Relaxed structures: Pmc21 AlInN2(100) [wurtzite (11-20)] on I41/amd TiO2(101)

2 cells of AlInN2(100) on 3 of TiO2(101), with [011] along [1-3-1]; the film is strained by −1.5% and −4.6% in the plane and +2.5% along its normal. The learned potential PET-MAD placed the film on the substrate, for up to three pairs of terminations. DFT then relaxed up to 6 Å on each side of the interface, with the rest of the substrate held and the rest of the film rigid, and the same atoms of each slab alone.

The interface (24 Al, 24 In, 48 N, 72 O and 36 Ti atoms), relaxed in r2SCAN+rVV10:
204
Lattice="-5.678 -5.1208 0 5.678 -5.1208 0 0 0 53.76" pbc="T T F"
O -0.004 -9.292 7.034
O -1.897 -4.171 7.034
O 1.888 -4.171 7.034
O -1.895 -7.179 7.667
O 1.89 -7.179 7.667
O -0.002 -2.058 7.667
Ti -0.004 -7.681 7.889
Ti -1.896 -2.56 7.889
Ti 1.889 -2.56 7.889
O -3.788 -5.726 8.438
O -0.003 -5.726 8.438
O 3.782 -5.726 8.438
Ti -1.901 -5.349 8.456
Ti 1.884 -5.349 8.456
Ti -0.009 -0.228 8.456
O -0.002 -8.616 9.398
O -1.895 -3.495 9.398
O 1.891 -3.495 9.398
O -1.894 -5.74 10.495
O 1.891 -5.74 10.495
O -0.001 -0.619 10.495
Ti 0.004 -9.104 11.292
Ti -1.888 -3.983 11.292
Ti 1.897 -3.983 11.292
O -3.785 -3.581 11.418
O 0 -3.581 11.418
O 3.785 -3.581 11.418
O 0 -7.223 11.974
O -1.893 -2.102 11.974
O 1.893 -2.102 11.974
Ti -1.893 -6.856 12.12
Ti 1.893 -6.856 12.12
Ti 0 -1.735 12.12
O 0 -10.133 12.853
O -1.893 -5.012 12.853
O 1.893 -5.012 12.853
O -1.893 -7.189 14.024
O 1.893 -7.189 14.024
O 0 -2.068 14.024
Ti -1.893 -5.345 14.758
Ti 1.893 -5.345 14.758
Ti 0 -0.224 14.758
O -3.785 -4.978 14.904
O 0 -4.978 14.904
O 3.785 -4.978 14.904
O 0 -8.622 15.491
O -1.893 -3.501 15.491
O 1.893 -3.501 15.491
Ti -1.893 -8.255 15.637
Ti 1.893 -8.255 15.637
Ti 0 -3.134 15.637
O -1.893 -6.411 16.37
O 1.893 -6.411 16.37
O 0 -1.291 16.37
O -3.785 -3.467 17.542
O 0 -3.467 17.542
O 3.785 -3.467 17.542
Ti -1.893 -6.744 18.275
Ti 1.893 -6.744 18.275
Ti 0 -1.623 18.275
O -3.785 -6.377 18.421
O 0 -6.377 18.421
O 3.785 -6.377 18.421
O 0 -10.021 19.008
O -1.893 -4.9 19.008
O 1.893 -4.9 19.008
Ti -3.785 -4.533 19.154
Ti 0 -4.533 19.154
Ti 3.785 -4.533 19.154
O -1.893 -7.81 19.888
O 1.893 -7.81 19.888
O 0 -2.69 19.888
O -3.785 -4.866 21.059
O 0 -4.866 21.059
O 3.785 -4.866 21.059
Ti -1.893 -8.143 21.792
Ti 1.893 -8.143 21.792
Ti 0 -3.022 21.792
O 0 -7.777 21.9
O -1.878 -2.623 21.897
O 1.894 -2.66 22.059
O 1.887 -6.293 22.48
O -1.916 -6.319 22.578
O 0.027 -1.185 22.604
Ti -0.004 -5.953 22.672
Ti 3.768 -5.958 22.678
Ti -3.787 -5.875 22.707
O -0.135 -4.152 23.341
O 3.972 -4.125 23.358
O -3.701 -3.995 23.413
O 0.067 -6.295 24.582
O 3.605 -6.257 24.58
O -3.781 -5.972 24.74
Ti 0.005 -4.579 25.232
Ti 3.954 -4.447 25.213
O 1.928 -4.277 25.287
Ti -3.735 -4.217 25.314
O 0.146 -8.884 25.359
O 0.069 -2.581 25.373
O -1.922 -3.92 25.528
O -1.916 -7.713 25.69
Ti 1.907 -2.465 25.814
Ti -1.439 -2.113 26.214
Ti -0.159 -7.297 26.528
O 4.699 -5.432 26.723
O 1.729 -7.676 26.835
O -0.23 -5.402 26.968
O 1.541 -2.657 27.481
N -1.131 -7.861 28.138
N -2.922 -5.324 28.106
N -1.412 -2.726 28.056
N 2.686 -5.312 28.341
Al -1.263 -4.599 28.268
Al 2.535 -7.097 28.413
Al 4.346 -4.644 28.363
Al -2.911 -7.094 28.523
In -3.941 -4.653 29.842
In -0.267 -2.059 29.808
N 5.301 -5.029 29.942
In 1.683 -4.543 29.936
N 1.815 -7.634 30.036
In -0.23 -7.122 29.967
N -0.433 -4.962 29.955
N 1.851 -2.408 30.106
N -1.306 -7.823 31.623
N 2.758 -5.26 31.639
N -2.907 -5.232 31.629
Al 4.476 -4.563 31.631
Al -1.212 -4.506 31.643
N -1.285 -2.659 31.586
Al -3.01 -7.076 31.71
Al 2.663 -7.106 31.656
N 1.826 -7.552 33.325
In -0.271 -7.109 33.325
N -0.372 -4.959 33.324
N 5.306 -4.959 33.324
In -3.949 -4.573 33.326
In 1.729 -4.573 33.326
N 1.826 -2.431 33.325
In -0.271 -1.989 33.325
N -1.324 -7.794 35.011
Al -3.037 -7.101 35.01
Al 2.641 -7.101 35.01
N -2.904 -5.258 35.011
N 2.774 -5.258 35.011
Al -1.196 -4.52 35.011
Al 4.482 -4.52 35.011
N -1.324 -2.673 35.011
N 1.826 -7.552 36.697
In -0.271 -7.109 36.696
N -0.372 -4.959 36.695
N 5.306 -4.959 36.695
In -3.949 -4.573 36.697
In 1.729 -4.573 36.697
N 1.826 -2.431 36.697
In -0.271 -1.989 36.696
N -1.324 -7.794 38.382
Al -3.037 -7.101 38.381
Al 2.641 -7.101 38.381
N -2.904 -5.258 38.382
N 2.774 -5.258 38.382
Al -1.196 -4.52 38.382
Al 4.482 -4.52 38.382
N -1.324 -2.673 38.382
N 1.826 -7.552 40.067
In -0.271 -7.109 40.067
N -0.372 -4.959 40.066
N 5.306 -4.959 40.066
In -3.949 -4.573 40.068
In 1.729 -4.573 40.068
N 1.826 -2.431 40.067
In -0.271 -1.989 40.067
N -1.324 -7.794 41.753
Al -3.037 -7.101 41.752
Al 2.641 -7.101 41.752
N -2.904 -5.258 41.753
N 2.774 -5.258 41.753
Al -1.196 -4.52 41.752
Al 4.482 -4.52 41.752
N -1.324 -2.673 41.753
N 1.822 -7.544 43.424
In -0.278 -7.125 43.438
N -0.376 -4.974 43.423
N 5.302 -4.974 43.423
In -3.951 -4.572 43.435
In 1.726 -4.572 43.435
N 1.822 -2.423 43.424
In -0.278 -2.005 43.438
N -1.341 -7.827 45.136
Al -3.05 -7.113 45.118
Al 2.628 -7.113 45.118
N -2.889 -5.267 45.136
N 2.789 -5.267 45.136
Al -1.179 -4.551 45.12
Al 4.499 -4.551 45.12
N -1.341 -2.706 45.136
N 1.805 -7.567 46.749
N 1.805 -2.446 46.749
In -0.232 -7.085 46.753
N -0.359 -5.006 46.754
N 5.319 -5.006 46.754
In -3.997 -4.524 46.752
In 1.681 -4.524 46.752
In -0.232 -1.964 46.753

The strained slab of Pmc21 AlInN2(100) [wurtzite (11-20)] alone (24 Al, 24 In and 48 N atoms), relaxed in r2SCAN+rVV10:
96
Lattice="-5.678 -5.1208 0 5.678 -5.1208 0 0 0 32" pbc="T T F"
N -1.28 -7.854 6.706
N -2.962 -5.294 6.707
N 2.716 -5.294 6.707
N -1.28 -2.733 6.706
Al -2.831 -7.031 7.043
Al 2.847 -7.031 7.043
Al -1.411 -4.47 7.042
Al 4.267 -4.47 7.042
In -0.248 -7.154 8.403
In -3.993 -4.595 8.404
In 1.685 -4.595 8.404
In -0.248 -2.033 8.403
N 1.836 -7.57 8.523
N -0.4 -5.007 8.523
N 5.278 -5.007 8.523
N 1.836 -2.449 8.523
N -1.308 -7.799 10.146
N -2.93 -5.246 10.145
N 2.748 -5.246 10.145
N -1.309 -2.679 10.146
Al -3.023 -7.096 10.192
Al 2.655 -7.096 10.192
Al -1.219 -4.528 10.189
Al 4.459 -4.528 10.189
N 1.817 -7.553 11.85
In -0.281 -7.111 11.849
N -0.381 -4.96 11.848
N 5.297 -4.96 11.848
N 1.817 -2.432 11.85
In -0.281 -1.99 11.849
In -3.958 -4.574 11.85
In 1.72 -4.574 11.85
N -1.333 -7.795 13.535
Al -3.046 -7.102 13.534
Al 2.632 -7.102 13.534
N -2.913 -5.259 13.535
N 2.765 -5.259 13.535
Al -1.205 -4.521 13.534
Al 4.473 -4.521 13.534
N -1.333 -2.674 13.535
N 1.817 -7.553 15.22
In -0.281 -7.111 15.22
N -0.381 -4.96 15.22
N 5.297 -4.96 15.22
In -3.958 -4.574 15.221
In 1.72 -4.574 15.221
N 1.817 -2.432 15.22
In -0.281 -1.99 15.22
N -1.333 -7.795 16.906
Al -3.046 -7.102 16.905
Al 2.632 -7.102 16.905
N -2.913 -5.259 16.906
N 2.765 -5.259 16.906
Al -1.205 -4.521 16.905
Al 4.473 -4.521 16.905
N -1.333 -2.674 16.906
N 1.817 -7.553 18.591
In -0.281 -7.111 18.591
N -0.381 -4.96 18.59
N 5.297 -4.96 18.59
In -3.958 -4.574 18.592
In 1.72 -4.574 18.592
N 1.817 -2.432 18.591
In -0.281 -1.99 18.591
N -1.333 -7.795 20.277
Al -3.046 -7.102 20.276
Al 2.632 -7.102 20.276
N -2.913 -5.259 20.277
N 2.765 -5.259 20.277
Al -1.205 -4.521 20.276
Al 4.473 -4.521 20.276
N -1.333 -2.674 20.277
N 1.812 -7.545 21.948
N -0.386 -4.975 21.947
N 5.293 -4.975 21.947
N 1.812 -2.425 21.948
In -0.287 -7.126 21.962
In -3.961 -4.573 21.959
In 1.717 -4.573 21.959
In -0.287 -2.006 21.962
Al -3.059 -7.114 23.642
Al 2.619 -7.114 23.642
Al -1.188 -4.552 23.645
Al 4.49 -4.552 23.645
N -1.351 -7.828 23.66
N -2.899 -5.268 23.66
N 2.779 -5.268 23.66
N -1.351 -2.707 23.66
N 1.796 -7.568 25.273
In -0.242 -7.086 25.277
N -0.368 -5.007 25.278
N 5.31 -5.007 25.278
In -4.007 -4.525 25.276
In 1.671 -4.525 25.276
N 1.796 -2.447 25.273
In -0.242 -1.965 25.277

The interface (24 Al, 24 In, 48 N, 72 O and 36 Ti atoms), relaxed in r2SCAN+rVV10:
204
Lattice="-5.678 -5.1208 0 5.678 -5.1208 0 0 0 53.76" pbc="T T F"
O -0.004 -9.292 6.695
O -1.897 -4.171 6.695
O 1.888 -4.171 6.695
O -1.895 -7.179 7.328
O 1.89 -7.179 7.328
O -0.002 -2.058 7.328
Ti -0.004 -7.681 7.55
Ti -1.896 -2.56 7.55
Ti 1.889 -2.56 7.55
O -3.788 -5.726 8.099
O -0.003 -5.726 8.099
O 3.782 -5.726 8.099
Ti -1.901 -5.349 8.117
Ti 1.884 -5.349 8.117
Ti -0.009 -0.228 8.117
O -0.002 -8.616 9.059
O -1.895 -3.495 9.059
O 1.891 -3.495 9.059
O -1.894 -5.74 10.156
O 1.891 -5.74 10.156
O -0.001 -0.619 10.156
Ti 0.004 -9.104 10.953
Ti -1.888 -3.983 10.953
Ti 1.897 -3.983 10.953
O -3.785 -3.581 11.079
O 0 -3.581 11.079
O 3.785 -3.581 11.079
O 0 -7.223 11.635
O -1.893 -2.102 11.635
O 1.893 -2.102 11.635
Ti -1.893 -6.856 11.781
Ti 1.893 -6.856 11.781
Ti 0 -1.735 11.781
O 0 -10.133 12.514
O -1.893 -5.012 12.514
O 1.893 -5.012 12.514
O -1.893 -7.189 13.685
O 1.893 -7.189 13.685
O 0 -2.068 13.685
Ti -1.893 -5.345 14.419
Ti 1.893 -5.345 14.419
Ti 0 -0.224 14.419
O -3.785 -4.978 14.565
O 0 -4.978 14.565
O 3.785 -4.978 14.565
O 0 -8.622 15.152
O -1.893 -3.501 15.152
O 1.893 -3.501 15.152
Ti -1.893 -8.255 15.298
Ti 1.893 -8.255 15.298
Ti 0 -3.134 15.298
O -1.893 -6.411 16.031
O 1.893 -6.411 16.031
O 0 -1.291 16.031
O -3.785 -3.467 17.203
O 0 -3.467 17.203
O 3.785 -3.467 17.203
Ti -1.893 -6.744 17.936
Ti 1.893 -6.744 17.936
Ti 0 -1.623 17.936
O -3.785 -6.377 18.082
O 0 -6.377 18.082
O 3.785 -6.377 18.082
O 0 -10.021 18.669
O -1.893 -4.9 18.669
O 1.893 -4.9 18.669
Ti -3.785 -4.533 18.815
Ti 0 -4.533 18.815
Ti 3.785 -4.533 18.815
O -1.893 -7.81 19.549
O 1.893 -7.81 19.549
O 0 -2.69 19.549
O -3.785 -4.866 20.72
O 0 -4.866 20.72
O 3.785 -4.866 20.72
Ti -1.893 -8.143 21.453
Ti 1.893 -8.143 21.453
Ti 0 -3.022 21.453
O -0.002 -7.809 21.584
O -1.89 -2.66 21.578
O 1.895 -2.668 21.616
O -1.895 -6.307 22.133
O 1.89 -6.298 22.089
O 0.003 -1.187 22.229
Ti -3.776 -5.894 22.272
Ti 3.777 -5.935 22.258
Ti 0 -5.949 22.352
O -3.807 -4.12 23.098
O -0.023 -4.107 23.062
O 3.86 -4.134 23.098
O 3.561 -6.39 24.132
O -3.631 -6.304 24.188
O 0.035 -6.327 24.188
Ti 0.034 -4.661 24.958
Ti 3.817 -4.413 25.01
Ti -3.821 -4.48 25.104
O 1.929 -4.18 25.12
O 0.057 -8.985 25.203
O -1.923 -4.175 25.177
O 0.019 -2.703 25.573
Ti -1.808 -2.236 25.588
Ti 1.823 -2.186 25.634
O -2.02 -7.838 26.087
O 2.07 -7.788 26.329
O 4.208 -5.669 26.36
Ti 0.024 -7.487 26.512
O -4.16 -5.7 26.513
O 0.024 -5.616 26.646
N -0.221 -8.074 28.244
In 5.301 -5.261 28.243
In 2.915 -7.182 28.512
In -0.717 -4.77 28.484
N -0.697 -2.639 28.538
In -2.495 -7.864 28.577
N -2.482 -5.783 28.848
N 3.191 -5.074 28.788
N 2.022 -8.241 30.078
Al 0.319 -7.512 30.116
N 0.453 -5.666 30.063
N 0.454 -0.483 30.142
Al -3.479 -5.001 30.18
N 1.881 -3.068 30.236
Al 0.215 -2.317 30.199
Al 2.117 -4.877 30.292
N -0.559 -7.903 31.787
In 3.001 -7.531 31.842
In -0.63 -4.972 31.79
In 5.012 -4.942 31.804
In -2.679 -7.454 31.857
N 2.919 -5.377 31.93
N -2.742 -5.315 31.922
N -0.584 -2.802 31.867
N 1.942 -8.16 33.536
Al 0.229 -7.467 33.536
N 0.362 -5.624 33.537
Al -3.608 -4.886 33.536
Al 2.07 -4.886 33.536
N 1.942 -3.039 33.536
Al 0.229 -2.346 33.536
N 0.362 -0.503 33.537
N -0.586 -7.918 35.222
In -2.684 -7.475 35.221
In 2.994 -7.475 35.221
N -2.784 -5.325 35.221
N 2.893 -5.325 35.221
In -0.684 -4.939 35.223
In 4.994 -4.939 35.223
N -0.586 -2.797 35.222
N 1.942 -8.16 36.907
Al 0.229 -7.467 36.907
N 0.362 -5.624 36.908
Al -3.608 -4.886 36.907
Al 2.07 -4.886 36.907
N 1.942 -3.039 36.907
Al 0.229 -2.346 36.907
N 0.362 -0.503 36.908
N -0.586 -7.918 38.593
In -2.684 -7.475 38.592
In 2.994 -7.475 38.592
N -2.784 -5.325 38.592
N 2.893 -5.325 38.592
In -0.684 -4.939 38.594
In 4.994 -4.939 38.594
N -0.586 -2.797 38.593
N 1.942 -8.16 40.278
Al 0.229 -7.467 40.278
N 0.362 -5.624 40.279
Al -3.608 -4.886 40.278
Al 2.07 -4.886 40.278
N 1.942 -3.039 40.278
Al 0.229 -2.346 40.278
N 0.362 -0.503 40.279
N -0.586 -7.918 41.964
In -2.684 -7.475 41.963
In 2.994 -7.475 41.963
N -2.784 -5.325 41.963
N 2.893 -5.325 41.963
In -0.684 -4.939 41.965
In 4.994 -4.939 41.965
N -0.586 -2.797 41.964
Al 0.251 -7.459 43.615
Al -3.619 -4.891 43.618
Al 2.059 -4.891 43.618
Al 0.251 -2.338 43.615
N 1.968 -8.161 43.667
N 0.345 -5.608 43.668
N 1.968 -3.04 43.667
N 0.344 -0.487 43.668
N -0.574 -7.937 45.284
N -2.794 -5.373 45.285
N 2.884 -5.373 45.285
N -0.574 -2.816 45.284
In -2.648 -7.518 45.404
In -0.718 -4.958 45.404
In 4.96 -4.959 45.404
In -2.648 -2.397 45.404
Al 0.446 -7.402 46.747
Al 0.446 -2.281 46.747
Al -3.813 -4.839 46.751
Al 1.865 -4.839 46.751
N 1.993 -8.227 47.09
N 0.318 -5.667 47.09
N 1.993 -3.106 47.09
N 0.318 -0.546 47.09

The strained slab of Pmc21 AlInN2(100) [wurtzite (11-20)] alone (24 Al, 24 In and 48 N atoms), relaxed in r2SCAN+rVV10:
96
Lattice="-5.678 -5.1208 0 5.678 -5.1208 0 0 0 32" pbc="T T F"
N -0.613 -7.923 6.721
In -2.655 -7.449 6.703
In 3.023 -7.449 6.703
N -2.757 -5.363 6.721
N 2.921 -5.363 6.721
In -0.715 -4.889 6.706
In 4.963 -4.888 6.706
N -0.613 -2.803 6.721
N 1.925 -8.188 8.33
Al 0.217 -7.471 8.349
N 0.384 -5.629 8.332
Al -3.587 -4.909 8.349
Al 2.091 -4.909 8.35
N 1.925 -3.067 8.331
Al 0.217 -2.35 8.349
N 0.384 -0.508 8.332
In -2.692 -7.482 10.026
In 2.986 -7.482 10.026
In -0.676 -4.929 10.031
In 5.002 -4.929 10.031
N -0.586 -7.898 10.054
N -2.784 -5.33 10.055
N 2.893 -5.33 10.055
N -0.586 -2.777 10.054
N 1.947 -8.152 11.723
Al 0.234 -7.459 11.723
N 0.366 -5.616 11.724
Al -3.603 -4.877 11.723
Al 2.075 -4.877 11.723
N 1.946 -3.031 11.723
Al 0.234 -2.338 11.723
N 0.366 -0.495 11.724
N -0.582 -7.909 13.409
In -2.679 -7.467 13.409
In 2.999 -7.467 13.409
N -2.78 -5.317 13.408
N 2.898 -5.317 13.408
In -0.679 -4.93 13.41
In 4.999 -4.93 13.41
N -0.582 -2.789 13.409
N 1.947 -8.152 15.094
Al 0.234 -7.459 15.094
N 0.366 -5.616 15.095
Al -3.603 -4.877 15.094
Al 2.075 -4.877 15.094
N 1.946 -3.031 15.094
Al 0.234 -2.338 15.094
N 0.366 -0.495 15.095
N -0.582 -7.909 16.78
In -2.679 -7.467 16.78
In 2.999 -7.467 16.78
N -2.78 -5.317 16.779
N 2.898 -5.317 16.779
In -0.679 -4.93 16.781
In 4.999 -4.93 16.781
N -0.582 -2.789 16.78
N 1.947 -8.152 18.465
Al 0.234 -7.459 18.465
N 0.366 -5.616 18.466
Al -3.603 -4.877 18.465
Al 2.075 -4.877 18.465
N 1.946 -3.031 18.465
Al 0.234 -2.338 18.465
N 0.366 -0.495 18.466
N -0.582 -7.909 20.151
In -2.679 -7.467 20.151
In 2.999 -7.467 20.151
N -2.78 -5.317 20.15
N 2.898 -5.317 20.15
In -0.679 -4.93 20.152
In 4.999 -4.93 20.152
N -0.582 -2.789 20.151
Al 0.256 -7.451 21.802
Al -3.614 -4.883 21.805
Al 2.064 -4.883 21.805
Al 0.256 -2.33 21.802
N 1.973 -8.152 21.854
N 0.349 -5.6 21.855
N 1.973 -3.031 21.854
N 0.349 -0.479 21.855
N -0.569 -7.929 23.471
N -2.789 -5.365 23.472
N 2.889 -5.365 23.472
N -0.569 -2.808 23.471
In -2.643 -7.509 23.592
In -0.713 -4.95 23.591
In 4.965 -4.95 23.591
In -2.643 -2.389 23.592
Al 0.451 -7.393 24.935
Al -3.808 -4.83 24.938
Al 1.87 -4.831 24.938
Al 0.451 -2.272 24.935
N 1.998 -8.218 25.277
N 0.323 -5.659 25.277
N 1.998 -3.097 25.277
N 0.323 -0.538 25.277
